Relaxed structures: Pm-3m LaMg(110) on Cmcm ScGe2(010)

2 cells of LaMg(110) on 3 of ScGe2(010), with [001] along [100]; the film is strained by +1.1% and −2.4% in the plane and +1.2% along its normal. The learned potential PET-MAD placed the film on the substrate, for up to three pairs of terminations. DFT then relaxed up to 6 Å on each side of the interface, with the rest of the substrate held and the rest of the film rigid, and the same atoms of each slab alone.

The interface (24 Ge, 10 La, 10 Mg and 12 Sc atoms), relaxed in r2SCAN+rVV10:
56
Lattice="0 3.8681 0 -11.3323 0 0 0 0 40.32" pbc="T T F"
Sc -8.505 0.001 7.058
Sc -4.727 0.001 7.058
Sc -0.95 0.001 7.058
Ge -10.393 1.934 7.277
Ge -6.616 1.934 7.277
Ge -2.838 1.934 7.277
Ge -8.501 1.931 9.11
Ge -4.723 1.931 9.11
Ge -0.946 1.931 9.11
Sc -10.39 3.862 9.843
Sc -6.613 3.862 9.843
Sc -2.835 3.862 9.843
Ge -8.499 0 12.035
Ge -4.722 0 12.035
Ge -0.944 0 12.035
Ge -10.388 1.934 11.995
Ge -6.611 1.934 11.995
Ge -2.833 1.934 11.995
Sc -8.499 1.934 14.22
Sc -4.722 1.934 14.22
Sc -0.944 1.934 14.22
Ge -10.388 0 14.91
Ge -6.611 0 14.91
Ge -2.833 0 14.91
Ge -8.502 0 16.619
Ge -4.759 0 16.555
Ge -0.908 0 16.555
Sc -2.836 1.934 17.123
Sc -10.411 1.934 17.486
Sc -6.599 1.935 17.479
Ge -2.852 0.001 19.021
Ge -4.558 1.935 19.635
Ge -1.166 1.935 19.631
Ge -10.462 0.001 19.783
Ge -6.59 0.001 19.769
Ge -8.509 1.935 19.83
La -2.923 0.001 21.889
Mg -11.303 1.935 22.028
Mg -5.842 1.935 22.01
La -8.562 0.001 22.282
Mg -3.029 1.936 24.912
La -5.87 0.003 25.008
La -0.188 0.002 25.01
Mg -8.7 1.936 25.106
La -8.711 0.002 27.849
La -3.045 0.002 27.849
Mg -5.878 1.936 27.849
Mg -0.212 1.936 27.849
La -5.876 0.001 30.664
La -0.21 0.001 30.664
Mg -8.707 1.935 30.682
Mg -3.041 1.935 30.682
Mg -5.876 1.933 33.413
Mg -0.21 1.933 33.413
La -8.708 3.866 33.405
La -3.042 3.866 33.405

The strained slab of Pm-3m LaMg(110) alone (10 La and 10 Mg atoms), relaxed in r2SCAN+rVV10:
20
Lattice="0 3.8681 0 -11.3323 0 0 0 0 25.6" pbc="T T F"
Mg -5.948 1.939 7.134
Mg -0.281 1.939 7.134
La -8.78 0.005 7.279
La -3.114 0.005 7.279
La -5.948 0.005 9.962
La -0.282 0.005 9.962
Mg -8.781 1.939 10.003
Mg -3.115 1.939 10.003
La -8.782 0.006 12.797
La -3.116 0.006 12.797
Mg -5.949 1.94 12.797
Mg -0.283 1.94 12.797
La -5.947 0.005 15.611
La -0.281 0.005 15.611
Mg -8.778 1.939 15.63
Mg -3.112 1.939 15.63
La -8.779 0.002 18.352
La -3.113 0.002 18.352
Mg -5.947 1.937 18.36
Mg -0.281 1.937 18.36

The interface (24 Ge, 10 La, 10 Mg and 12 Sc atoms), relaxed in r2SCAN+rVV10:
56
Lattice="0 3.8681 0 -11.3323 0 0 0 0 40.32" pbc="T T F"
Ge -10.389 1.933 6.842
Ge -6.612 1.933 6.842
Ge -2.835 1.933 6.842
Ge -8.494 0.009 6.85
Ge -4.716 0.009 6.85
Ge -0.939 0.009 6.85
Sc -8.501 1.933 9.118
Sc -4.723 1.933 9.118
Sc -0.946 1.933 9.118
Ge -10.387 0 9.705
Ge -6.61 0 9.705
Ge -2.832 0 9.705
Ge -8.499 0 11.421
Ge -4.722 0 11.421
Ge -0.944 0 11.421
Sc -10.388 1.934 12.111
Sc -6.611 1.934 12.111
Sc -2.833 1.934 12.111
Ge -10.388 0 14.296
Ge -6.611 0 14.296
Ge -2.833 0 14.296
Ge -8.499 1.934 14.336
Ge -4.722 1.934 14.336
Ge -0.944 1.934 14.336
Sc -8.527 3.867 16.525
Sc -4.697 3.867 16.525
Sc -0.945 3.867 16.466
Ge -10.432 1.933 17.17
Ge -6.613 1.933 17.17
Ge -2.792 1.933 17.169
Ge -8.541 1.932 18.892
Ge -4.684 1.932 18.891
Sc -10.529 3.866 19.326
Sc -2.699 3.866 19.326
Sc -6.613 3.866 19.438
Ge -0.949 1.931 20.444
La -9.318 1.931 22.001
La -3.914 1.931 21.999
Mg -0.951 3.865 22.326
Mg -6.617 3.865 22.55
Mg -3.787 3.865 24.947
Mg -9.43 3.865 24.951
La -0.944 1.931 25.199
La -6.608 1.931 25.306
La -9.453 1.93 27.968
La -3.787 1.93 27.968
Mg -6.62 3.865 27.968
Mg -0.954 3.865 27.968
La -6.618 1.93 30.783
La -0.952 1.93 30.783
Mg -9.45 3.863 30.801
Mg -3.783 3.863 30.801
La -9.45 1.927 33.524
La -3.784 1.927 33.524
Mg -6.619 3.862 33.532
Mg -0.952 3.862 33.532
